Relaxed structures from a DFT study of Fe on Al's site at the 1/2⟨110⟩ edge dislocation in Al (Fm-3m)

They can include metastable forms and reference structures, such as a clean host or a free molecule. Learned potentials proposed many of the starting structures, and made any amorphous part.

The defect in the dipole's cell (Al743Fe), relaxed in PBEsol with the first 504 atoms held:
744
Lattice="44.2214 0 0 0.0733 27.8419 2.4589 0 0 9.8355" pbc="T T T"
Al 5.705 1.381 0.748
Al 17.616 1.38 0.744
Al 8.663 1.494 0.717
Al 11.652 1.538 0.703
Al 14.649 1.497 0.713
Al 38.201 0.826 0.834
Al 41.128 0.952 0.814
Al 23.516 1.069 0.798
Al 44.054 1.094 0.795
Al 2.763 1.239 0.775
Al 20.571 1.227 0.774
Al 29.549 7.71 0.784
Al 32.38 7.662 0.786
Al 35.214 7.672 0.785
Al 38.047 7.735 0.78
Al 26.724 7.805 0.781
Al 40.875 7.838 0.775
Al 23.913 7.932 0.781
Al 43.688 7.966 0.775
Al 2.254 8.104 0.787
Al 21.132 8.079 0.795
Al 18.395 8.247 0.841
Al 4.997 8.258 0.827
Al 7.69 8.405 0.917
Al 15.707 8.394 0.939
Al 10.361 8.413 1.019
Al 13.035 8.398 1.031
Al 7.086 3.719 1.524
Al 16.238 3.718 1.517
Al 10.112 3.793 1.476
Al 13.195 3.79 1.47
Al 33.798 3.027 1.644
Al 27.994 3.139 1.628
Al 30.898 3.052 1.641
Al 36.697 3.073 1.636
Al 39.597 3.172 1.621
Al 25.085 3.265 1.61
Al 42.499 3.298 1.605
Al 1.188 3.435 1.587
Al 22.164 3.411 1.589
Al 4.118 3.578 1.564
Al 19.221 3.568 1.561
Al 36.602 10.023 1.591
Al 39.405 10.11 1.591
Al 42.198 10.234 1.595
Al 0.751 10.38 1.605
Al 22.637 10.352 1.61
Al 3.505 10.539 1.625
Al 19.889 10.521 1.634
Al 41.995 17.297 1.618
Al 0.529 17.454 1.637
Al 3.306 17.599 1.646
Al 6.101 17.719 1.649
Al 17.312 17.719 1.646
Al 8.904 17.8 1.65
Al 11.71 17.828 1.65
Al 14.514 17.8 1.649
Al 6.241 10.697 1.658
Al 17.155 10.689 1.668
Al 8.977 10.79 1.696
Al 11.7 10.8 1.716
Al 14.421 10.78 1.704
Al 11.655 6.036 2.095
Al 8.524 6.027 2.199
Al 14.783 6.018 2.173
Al 5.454 5.922 2.335
Al 17.883 5.912 2.322
Al 32.364 5.342 2.441
Al 29.497 5.393 2.436
Al 35.23 5.352 2.439
Al 38.097 5.42 2.431
Al 26.625 5.492 2.425
Al 40.967 5.527 2.42
Al 23.745 5.62 2.411
Al 43.842 5.652 2.407
Al 2.512 5.784 2.388
Al 20.845 5.761 2.386
Al 40.745 12.508 2.413
Al 43.51 12.657 2.426
Al 2.047 12.819 2.445
Al 1.468 26.739 2.443
Al 4.394 26.88 2.424
Al 19.069 26.879 2.423
Al 7.321 27.003 2.404
Al 16.133 27.007 2.401
Al 4.802 12.976 2.467
Al 18.598 12.964 2.473
Al 7.563 13.094 2.491
Al 10.326 13.146 2.512
Al 13.083 13.143 2.515
Al 15.841 13.085 2.497
Al 43.249 19.729 2.456
Al 1.818 19.867 2.466
Al 4.633 19.992 2.464
Al 7.463 20.091 2.46
Al 10.297 20.148 2.455
Al 13.13 20.15 2.454
Al 15.961 20.096 2.456
Al 39.82 26.451 2.488
Al 42.76 26.595 2.463
Al 22.045 1.147 3.245
Al 1.297 1.166 3.244
Al 4.233 1.311 3.221
Al 19.095 1.305 3.219
Al 7.181 1.444 3.191
Al 16.135 1.446 3.186
Al 10.153 1.526 3.166
Al 13.155 1.528 3.164
Al 30.964 7.679 3.245
Al 33.797 7.66 3.245
Al 36.631 7.697 3.241
Al 28.135 7.753 3.241
Al 39.463 7.782 3.236
Al 25.316 7.866 3.239
Al 42.284 7.9 3.233
Al 0.865 8.034 3.237
Al 22.517 8.003 3.244
Al 42.077 14.936 3.246
Al 36.736 0.776 3.302
Al 39.665 0.886 3.283
Al 42.591 1.023 3.263
Al 3.632 8.179 3.261
Al 19.757 8.16 3.271
Al 6.349 8.34 3.325
Al 17.047 8.333 3.343
Al 0.611 15.098 3.266
Al 3.373 15.255 3.282
Al 6.145 15.385 3.292
Al 17.263 15.379 3.293
Al 8.927 15.467 3.3
Al 11.709 15.494 3.305
Al 14.488 15.464 3.302
Al 41.551 21.98 3.324
Al 0.233 22.114 3.297
Al 3.112 22.243 3.283
Al 5.983 22.359 3.272
Al 8.851 22.444 3.263
Al 14.583 22.448 3.261
Al 17.453 22.364 3.269
Al 11.717 22.477 3.258
Al 9.027 8.428 3.433
Al 11.697 8.394 3.499
Al 14.37 8.41 3.452
Al 11.652 3.796 3.923
Al 2.65 3.506 4.036
Al 20.697 3.488 4.035
Al 17.735 3.647 4
Al 5.596 3.651 4.005
Al 8.59 3.769 3.958
Al 14.726 3.768 3.95
Al 38.005 10.061 4.05
Al 32.348 3.03 4.102
Al 35.247 3.042 4.1
Al 29.447 3.089 4.094
Al 38.147 3.118 4.088
Al 26.541 3.199 4.078
Al 41.047 3.233 4.072
Al 23.627 3.337 4.059
Al 43.952 3.366 4.055
Al 40.803 10.168 4.051
Al 43.587 10.305 4.057
Al 21.261 10.434 4.079
Al 2.13 10.458 4.072
Al 4.874 10.62 4.099
Al 18.521 10.609 4.109
Al 15.787 10.747 4.146
Al 7.609 10.757 4.136
Al 43.371 17.377 4.088
Al 1.915 17.529 4.102
Al 4.702 17.663 4.107
Al 7.502 17.765 4.108
Al 10.307 17.821 4.109
Al 13.113 17.821 4.108
Al 15.914 17.766 4.107
Al 42.873 24.327 4.119
Al 1.567 24.467 4.101
Al 4.472 24.598 4.084
Al 18.979 24.6 4.082
Al 7.372 24.71 4.068
Al 16.072 24.715 4.065
Al 10.271 24.779 4.057
Al 13.17 24.782 4.056
Al 10.341 10.801 4.169
Al 13.059 10.794 4.173
Al 10.096 6.039 4.586
Al 13.213 6.032 4.57
Al 6.968 5.985 4.738
Al 16.353 5.978 4.715
Al 19.376 5.836 4.822
Al 3.973 5.853 4.828
Al 11.724 27.094 4.846
Al 33.797 5.339 4.899
Al 28.062 5.438 4.89
Al 30.931 5.361 4.898
Al 36.663 5.38 4.894
Al 39.532 5.47 4.885
Al 25.187 5.554 4.878
Al 42.403 5.588 4.873
Al 1.063 5.718 4.858
Al 22.299 5.689 4.859
Al 39.358 12.445 4.867
Al 42.129 12.58 4.878
Al 0.669 12.738 4.894
Al 3.424 12.899 4.914
Al 19.973 12.884 4.919
Al 6.181 13.042 4.938
Al 17.221 13.032 4.944
Al 41.868 19.656 4.902
Al 0.419 19.799 4.922
Al 3.223 19.931 4.925
Al 6.047 20.046 4.921
Al 17.374 20.05 4.917
Al 8.88 20.126 4.916
Al 14.546 20.129 4.914
Al 11.713 20.156 4.913
Al 41.292 26.522 4.933
Al 44.226 26.667 4.911
Al 2.931 26.811 4.892
Al 20.538 26.804 4.893
Al 5.857 26.946 4.872
Al 17.601 26.947 4.871
Al 8.787 27.05 4.854
Al 14.664 27.054 4.852
Al 8.945 13.128 4.961
Al 14.462 13.121 4.967
Al 11.705 13.151 4.976
Al 8.663 1.494 5.635
Al 11.652 1.538 5.621
Al 14.649 1.497 5.631
Al 41.128 0.952 5.732
Al 23.516 1.069 5.716
Al 44.054 1.094 5.713
Al 2.763 1.239 5.692
Al 20.571 1.227 5.692
Al 5.705 1.381 5.666
Al 17.616 1.38 5.662
Al 29.549 7.71 5.702
Al 32.38 7.662 5.704
Al 35.214 7.672 5.702
Al 38.047 7.735 5.698
Al 26.724 7.805 5.698
Al 40.875 7.838 5.693
Al 23.913 7.932 5.698
Al 43.688 7.966 5.693
Al 2.254 8.104 5.704
Al 21.132 8.079 5.712
Al 4.997 8.258 5.745
Al 40.7 14.858 5.694
Al 43.454 15.017 5.716
Al 1.99 15.178 5.734
Al 4.758 15.325 5.746
Al 18.647 15.317 5.747
Al 1.674 22.179 5.749
Al 4.548 22.304 5.736
Al 7.418 22.407 5.726
Al 16.018 22.412 5.723
Al 10.284 22.468 5.719
Al 13.15 22.47 5.718
Al 38.201 0.826 5.752
Al 18.395 8.247 5.759
Al 7.69 8.405 5.835
Al 7.536 15.433 5.756
Al 15.876 15.428 5.757
Al 10.318 15.488 5.762
Al 13.099 15.486 5.763
Al 43.008 22.048 5.767
Al 10.361 8.413 5.937
Al 13.035 8.397 5.948
Al 15.707 8.394 5.856
Al 7.086 3.719 6.442
Al 16.238 3.718 6.435
Al 10.112 3.792 6.393
Al 13.195 3.789 6.388
Al 27.994 3.139 6.546
Al 39.597 3.172 6.539
Al 25.085 3.265 6.528
Al 42.499 3.298 6.522
Al 1.188 3.435 6.505
Al 22.164 3.411 6.507
Al 4.118 3.578 6.481
Al 19.221 3.568 6.479
Al 36.602 10.023 6.508
Al 39.405 10.11 6.509
Al 42.198 10.234 6.512
Al 0.751 10.38 6.522
Al 22.637 10.352 6.528
Al 3.505 10.539 6.543
Al 41.995 17.297 6.536
Al 5.922 24.658 6.534
Al 17.525 24.662 6.532
Al 8.822 24.752 6.52
Al 11.72 24.79 6.514
Al 14.621 24.756 6.518
Al 33.798 3.027 6.561
Al 30.898 3.052 6.558
Al 36.697 3.073 6.554
Al 19.889 10.521 6.552
Al 6.241 10.697 6.576
Al 17.155 10.689 6.586
Al 8.977 10.79 6.614
Al 11.7 10.8 6.634
Al 14.421 10.78 6.622
Al 0.529 17.454 6.555
Al 3.306 17.599 6.564
Al 6.101 17.719 6.567
Al 17.312 17.719 6.564
Al 8.904 17.8 6.567
Al 11.71 17.828 6.567
Al 14.514 17.8 6.566
Al 41.407 24.255 6.591
Al 0.112 24.398 6.568
Al 3.02 24.534 6.551
Al 11.655 6.036 7.013
Al 8.525 6.027 7.116
Al 14.782 6.018 7.09
Al 17.883 5.912 7.24
Al 38.097 5.42 7.349
Al 26.625 5.492 7.343
Al 40.967 5.527 7.338
Al 23.745 5.62 7.328
Al 43.842 5.652 7.325
Al 2.512 5.784 7.306
Al 20.845 5.761 7.304
Al 5.454 5.922 7.253
Al 40.745 12.508 7.331
Al 43.51 12.657 7.344
Al 4.394 26.88 7.342
Al 19.069 26.879 7.341
Al 7.321 27.003 7.321
Al 16.133 27.007 7.319
Al 10.255 27.081 7.307
Al 13.195 27.084 7.307
Al 32.364 5.342 7.358
Al 29.497 5.393 7.354
Al 35.23 5.352 7.356
Al 2.047 12.819 7.362
Al 4.802 12.976 7.385
Al 18.598 12.964 7.391
Al 7.563 13.094 7.408
Al 10.326 13.146 7.43
Al 13.083 13.143 7.433
Al 15.841 13.085 7.415
Al 43.249 19.729 7.374
Al 1.818 19.867 7.383
Al 4.633 19.992 7.382
Al 7.463 20.091 7.377
Al 10.297 20.148 7.373
Al 13.13 20.15 7.372
Al 15.961 20.096 7.374
Al 39.82 26.451 7.406
Al 42.76 26.595 7.38
Al 1.468 26.739 7.361
Al 4.233 1.311 8.139
Al 19.095 1.305 8.136
Al 7.181 1.444 8.108
Al 16.135 1.446 8.104
Al 10.153 1.526 8.083
Al 13.154 1.528 8.081
Al 36.736 0.776 8.219
Al 39.665 0.886 8.2
Al 42.591 1.023 8.18
Al 22.045 1.147 8.163
Al 1.297 1.166 8.161
Al 30.964 7.68 8.162
Al 33.797 7.66 8.162
Al 36.631 7.697 8.159
Al 28.135 7.753 8.158
Al 39.463 7.782 8.153
Al 25.316 7.866 8.156
Al 42.284 7.9 8.15
Al 0.865 8.034 8.155
Al 22.518 8.003 8.161
Al 3.632 8.179 8.178
Al 19.757 8.159 8.188
Al 6.349 8.34 8.242
Al 42.077 14.936 8.164
Al 0.611 15.098 8.184
Al 3.373 15.255 8.199
Al 6.145 15.385 8.21
Al 17.263 15.379 8.211
Al 8.927 15.467 8.218
Al 11.709 15.494 8.223
Al 14.488 15.464 8.22
Al 41.551 21.98 8.242
Al 0.233 22.114 8.215
Al 3.112 22.243 8.201
Al 5.983 22.359 8.19
Al 8.851 22.444 8.18
Al 14.583 22.448 8.178
Al 17.453 22.364 8.187
Al 11.717 22.477 8.176
Al 17.047 8.334 8.26
Al 9.026 8.428 8.35
Al 11.697 8.394 8.416
Al 14.37 8.41 8.369
Al 11.652 3.796 8.841
Al 17.735 3.647 8.917
Al 5.597 3.651 8.922
Al 8.59 3.769 8.875
Al 14.726 3.768 8.867
Al 32.348 3.03 9.02
Al 35.247 3.042 9.017
Al 29.447 3.089 9.011
Al 38.147 3.118 9.005
Al 26.541 3.199 8.996
Al 41.047 3.233 8.989
Al 23.627 3.337 8.976
Al 43.952 3.366 8.972
Al 2.649 3.506 8.953
Al 20.697 3.488 8.953
Al 38.005 10.061 8.967
Al 40.803 10.168 8.969
Al 43.587 10.305 8.975
Al 21.261 10.434 8.996
Al 2.13 10.458 8.99
Al 4.874 10.62 9.017
Al 18.522 10.609 9.026
Al 43.371 17.377 9.005
Al 1.915 17.529 9.019
Al 4.702 17.663 9.024
Al 7.502 17.765 9.025
Al 10.307 17.821 9.026
Al 13.113 17.821 9.025
Al 15.914 17.766 9.024
Al 42.874 24.327 9.037
Al 1.567 24.467 9.018
Al 4.472 24.598 9.001
Al 18.979 24.6 8.999
Al 7.372 24.71 8.985
Al 16.072 24.715 8.983
Al 10.271 24.779 8.975
Al 13.17 24.782 8.974
Al 15.787 10.747 9.063
Al 7.609 10.757 9.053
Al 10.341 10.801 9.086
Al 13.059 10.794 9.09
Al 10.095 6.039 9.503
Al 13.213 6.032 9.488
Al 16.352 5.978 9.631
Al 19.376 5.836 9.739
Al 3.973 5.853 9.745
Al 6.968 5.985 9.654
Al 33.797 5.339 9.816
Al 28.062 5.438 9.807
Al 30.931 5.361 9.815
Al 36.663 5.38 9.811
Al 39.532 5.47 9.802
Al 25.187 5.554 9.795
Al 42.403 5.588 9.79
Al 1.063 5.718 9.775
Al 22.299 5.689 9.777
Al 39.358 12.445 9.784
Al 42.129 12.58 9.795
Al 0.669 12.738 9.811
Al 3.424 12.899 9.832
Al 19.973 12.884 9.837
Al 41.868 19.656 9.819
Al 0.419 19.799 9.839
Al 3.223 19.932 9.842
Al 6.047 20.046 9.838
Al 17.374 20.05 9.834
Al 8.88 20.126 9.833
Al 14.546 20.129 9.831
Al 11.713 20.156 9.83
Al 44.226 26.667 9.828
Al 2.931 26.811 9.81
Al 20.538 26.804 9.81
Al 5.857 26.946 9.79
Al 17.601 26.948 9.788
Al 8.787 27.05 9.771
Al 11.724 27.094 9.764
Al 14.664 27.054 9.77
Al 6.181 13.042 9.855
Al 17.221 13.032 9.861
Al 8.945 13.128 9.878
Al 14.462 13.122 9.884
Al 11.705 13.151 9.893
Al 41.292 26.522 9.85
Al 40.7 14.858 10.611
Al 43.454 15.017 10.633
Al 7.418 22.407 10.643
Al 16.018 22.412 10.64
Al 10.284 22.468 10.636
Al 13.15 22.47 10.635
Al 1.99 15.178 10.651
Al 4.758 15.325 10.664
Al 18.647 15.317 10.664
Al 7.536 15.433 10.673
Al 15.876 15.428 10.674
Al 10.318 15.488 10.68
Al 13.099 15.486 10.681
Al 43.008 22.048 10.684
Al 1.674 22.179 10.666
Al 4.548 22.304 10.654
Al 17.525 24.662 11.449
Al 8.822 24.751 11.437
Al 11.72 24.79 11.431
Al 14.621 24.756 11.435
Al 41.407 24.255 11.508
Al 0.112 24.398 11.485
Al 3.02 24.534 11.468
Al 5.922 24.658 11.452
Al 10.255 27.081 12.225
Al 13.195 27.084 12.224
Al 32.322 0.715 0.849
Al 35.26 0.733 0.847
Al 29.395 0.79 0.836
Al 26.463 0.91 0.815
Al 33.766 17.032 1.541
Al 30.989 10.011 1.593
Al 33.794 9.991 1.591
Al 28.197 10.088 1.595
Al 25.41 10.21 1.598
Al 36.506 17.04 1.553
Al 31.054 17.11 1.566
Al 39.251 17.139 1.589
Al 28.387 17.216 1.589
Al 25.652 17.308 1.624
Al 22.886 17.455 1.633
Al 20.107 17.597 1.643
Al 35.075 19.4 2.23
Al 32.331 19.465 2.213
Fe 29.808 19.249 2.312
Al 37.776 19.427 2.342
Al 32.399 12.332 2.399
Al 35.185 12.334 2.396
Al 29.628 12.413 2.402
Al 37.968 12.396 2.403
Al 26.864 12.496 2.414
Al 24.099 12.636 2.425
Al 21.349 12.802 2.449
Al 27.276 19.593 2.416
Al 40.489 19.58 2.421
Al 22.008 26.727 2.444
Al 24.434 19.728 2.451
Al 21.62 19.865 2.461
Al 18.793 19.993 2.46
Al 30.869 26.27 2.522
Al 33.855 26.252 2.525
Al 36.859 26.33 2.514
Al 27.927 26.391 2.489
Al 24.954 26.571 2.468
Al 31.042 14.732 3.195
Al 33.801 14.663 3.188
Al 36.557 14.698 3.201
Al 28.29 14.824 3.215
Al 39.32 14.792 3.223
Al 25.528 14.911 3.24
Al 30.856 0.744 3.304
Al 33.791 0.713 3.31
Al 27.927 0.846 3.282
Al 24.993 0.988 3.263
Al 22.786 15.087 3.263
Al 20.031 15.247 3.281
Al 26.156 21.951 3.321
Al 23.221 22.106 3.296
Al 20.331 22.242 3.28
Al 29.212 21.596 3.391
Al 38.573 21.844 3.401
Al 35.462 21.774 3.549
Al 32.425 21.814 3.626
Al 29.592 10.041 4.05
Al 35.199 10 4.048
Al 32.458 17.012 4.002
Al 35.157 17.016 4.002
Al 29.728 17.145 3.955
Al 37.885 17.078 4.029
Al 32.393 9.991 4.05
Al 26.798 10.141 4.054
Al 24.02 10.277 4.061
Al 26.962 17.166 4.062
Al 40.622 17.218 4.064
Al 24.246 17.368 4.088
Al 21.492 17.528 4.098
Al 18.71 17.663 4.104
Al 27.825 24.093 4.13
Al 39.931 24.183 4.148
Al 24.829 24.301 4.121
Al 21.895 24.458 4.098
Al 30.771 23.973 4.188
Al 33.913 24.034 4.234
Al 36.941 24.056 4.191
Al 31.07 19.473 4.547
Al 33.753 19.424 4.648
Al 36.439 19.392 4.741
Al 28.467 19.391 4.794
Al 39.133 19.498 4.848
Al 31.014 12.347 4.853
Al 33.794 12.324 4.855
Al 28.242 12.43 4.861
Al 36.578 12.357 4.859
Al 25.476 12.558 4.879
Al 22.722 12.718 4.897
Al 25.79 19.63 4.89
Al 23.012 19.798 4.918
Al 20.204 19.932 4.92
Al 26.449 26.471 4.924
Al 23.483 26.645 4.912
Al 29.394 26.337 4.964
Al 32.357 26.257 4.988
Al 35.38 26.3 4.991
Al 38.345 26.387 4.962
Al 32.422 14.666 5.649
Al 26.46 0.916 5.732
Al 29.663 14.726 5.657
Al 35.181 14.67 5.653
Al 37.942 14.735 5.672
Al 26.903 14.834 5.693
Al 24.156 15.001 5.715
Al 21.407 15.168 5.733
Al 21.773 22.176 5.746
Al 18.893 22.305 5.733
Al 32.323 0.717 5.768
Al 35.264 0.734 5.766
Al 29.392 0.786 5.755
Al 27.676 21.838 5.803
Al 40.075 21.911 5.812
Al 24.687 22.024 5.757
Al 37.022 21.796 5.932
Al 30.76 21.756 6.007
Al 33.911 21.772 6.085
Al 31.077 17.052 6.406
Al 30.99 10.011 6.509
Al 33.795 9.988 6.508
Al 28.194 10.088 6.511
Al 25.407 10.204 6.516
Al 33.797 17.011 6.454
Al 36.517 17.034 6.473
Al 28.353 17.113 6.466
Al 39.255 17.139 6.506
Al 25.62 17.284 6.542
Al 20.435 24.531 6.549
Al 22.874 17.449 6.555
Al 20.101 17.596 6.56
Al 29.289 24.061 6.629
Al 38.44 24.113 6.624
Al 26.314 24.216 6.571
Al 23.355 24.383 6.565
Al 32.332 23.991 6.679
Al 35.421 24.023 6.685
Al 32.437 19.424 7.083
Al 29.794 19.395 7.233
Al 35.113 19.392 7.153
Al 32.402 12.323 7.316
Al 35.185 12.332 7.316
Al 29.626 12.384 7.318
Al 37.968 12.396 7.323
Al 26.857 12.484 7.333
Al 24.1 12.639 7.347
Al 37.792 19.425 7.26
Al 40.494 19.578 7.34
Al 21.349 12.804 7.368
Al 27.131 19.555 7.366
Al 24.394 19.723 7.376
Al 21.604 19.865 7.38
Al 18.791 19.994 7.378
Al 30.873 26.286 7.444
Al 36.862 26.331 7.439
Al 27.914 26.411 7.403
Al 24.96 26.567 7.373
Al 22.009 26.727 7.36
Al 33.866 26.261 7.454
Al 31.04 14.681 8.107
Al 33.8 14.659 8.102
Al 36.558 14.699 8.121
Al 28.279 14.764 8.137
Al 39.321 14.792 8.141
Al 30.858 0.745 8.224
Al 33.795 0.714 8.228
Al 27.926 0.847 8.205
Al 24.988 0.992 8.185
Al 25.536 14.931 8.165
Al 22.788 15.093 8.185
Al 20.031 15.246 8.199
Al 26.118 21.974 8.222
Al 23.212 22.11 8.209
Al 20.328 22.243 8.2
Al 38.572 21.847 8.317
Al 29.138 21.804 8.361
Al 35.443 21.766 8.488
Al 32.248 21.718 8.561
Al 29.709 17.032 8.886
Al 32.426 16.992 8.911
Al 35.14 17.02 8.922
Al 37.881 17.077 8.949
Al 29.591 10.044 8.969
Al 32.391 9.997 8.969
Al 35.198 10 8.968
Al 26.8 10.146 8.974
Al 24.021 10.279 8.98
Al 27.013 17.221 8.992
Al 40.622 17.217 8.982
Al 24.27 17.382 9.015
Al 21.496 17.526 9.017
Al 18.712 17.662 9.023
Al 24.817 24.319 9.026
Al 21.89 24.462 9.017
Al 30.782 24.001 9.122
Al 36.94 24.052 9.11
Al 27.778 24.156 9.056
Al 39.931 24.183 9.065
Al 33.849 23.979 9.154
Al 33.758 19.414 9.578
Al 31.106 19.285 9.667
Al 36.441 19.39 9.667
Al 33.791 12.328 9.776
Al 28.245 12.437 9.789
Al 31.01 12.357 9.778
Al 36.575 12.36 9.778
Al 25.48 12.57 9.799
Al 22.725 12.723 9.815
Al 39.134 19.497 9.765
Al 25.812 19.668 9.836
Al 23.019 19.796 9.838
Al 20.206 19.931 9.84
Al 23.479 26.651 9.827
Al 28.546 19.515 9.877
Al 29.392 26.333 9.892
Al 32.362 26.259 9.91
Al 35.363 26.28 9.904
Al 38.343 26.386 9.879
Al 26.43 26.492 9.853
Al 32.415 14.675 10.57
Al 35.171 14.681 10.569
Al 37.938 14.738 10.59
Al 29.664 14.777 10.595
Al 26.913 14.857 10.613
Al 24.166 15.015 10.631
Al 21.41 15.171 10.65
Al 27.554 21.921 10.711
Al 40.077 21.911 10.727
Al 24.652 22.05 10.675
Al 21.771 22.175 10.665
Al 18.891 22.305 10.651
Al 30.6 21.578 10.934
Al 37.033 21.798 10.85
Al 33.863 21.756 10.989
Al 29.295 23.988 11.548
Al 38.444 24.114 11.544
Al 26.287 24.241 11.514
Al 23.353 24.389 11.484
Al 20.435 24.531 11.468
Al 32.276 23.952 11.588
Al 35.419 24.014 11.587
